Relaxed crystal structures

Al3BC3 (P63/mmc), relaxed in r2SCAN:
{"group": "P6_3/mmc", "cell": {"a": 3.408, "c": 15.766}, "sites": [["Al", "2b", 0, 0, 0.25], ["Al", "4f", "1/3", "2/3", 0.1223], ["B", "2a", 0, 0, 0], ["C", "2c", "1/3", "2/3", 0.25], ["C", "4e", 0, 0, 0.0909]]}

Al3BC (P63cm), relaxed in HSEsol:
{"group": "P6_3cm", "cell": {"a": 6.002, "c": 11.44}, "sites": [["Al", "2a", 0, 0, 0.223], ["Al", "4b", "1/3", "2/3", 0.2712], ["Al", "6c", 0.3144, 0, 0.4244], ["Al", "6c", 0.3523, 0, 0.0772], ["B", "2a", 0, 0, 0.0169], ["B", "4b", "1/3", "2/3", 0.4887], ["C", "6c", 0.3329, 0, 0.2504]]}

LuAl3C3 (P63/mmc), relaxed in r2SCAN:
{"group": "P6_3/mmc", "cell": {"a": 3.389, "c": 17.053}, "sites": [["Lu", "2a", 0, 0, 0], ["Al", "2c", "1/3", "2/3", 0.25], ["Al", "4f", "1/3", "2/3", 0.6325], ["C", "2d", "1/3", "2/3", 0.75], ["C", "4f", "1/3", "2/3", 0.0909]]}

MgAl2C2 (P3m1), relaxed in r2SCAN:
{"group": "P3m1", "cell": {"a": 3.339, "c": 6.35}, "sites": [["Al", "1a", 0, 0, 0], ["Mg", "1b", "1/3", "2/3", 0.3073], ["Al", "1c", "2/3", "1/3", 0.6768], ["C", "1b", "1/3", "2/3", 0.6547], ["C", "1c", "2/3", "1/3", 0.1031]]}

Al4GeC4 (P63mc), relaxed in r2SCAN:
{"group": "P6_3mc", "cell": {"a": 3.308, "c": 21.994}, "sites": [["Al", "2a", 0, 0, 0], ["Al", "2b", "1/3", "2/3", 0.083], ["Al", "2b", "1/3", "2/3", 0.3071], ["Al", "2b", "1/3", "2/3", 0.8973], ["Ge", "2a", 0, 0, 0.1883], ["C", "2a", 0, 0, 0.0983], ["C", "2a", 0, 0, 0.3515], ["C", "2b", "1/3", "2/3", 0.2185], ["C", "2b", "1/3", "2/3", 0.9841]]}
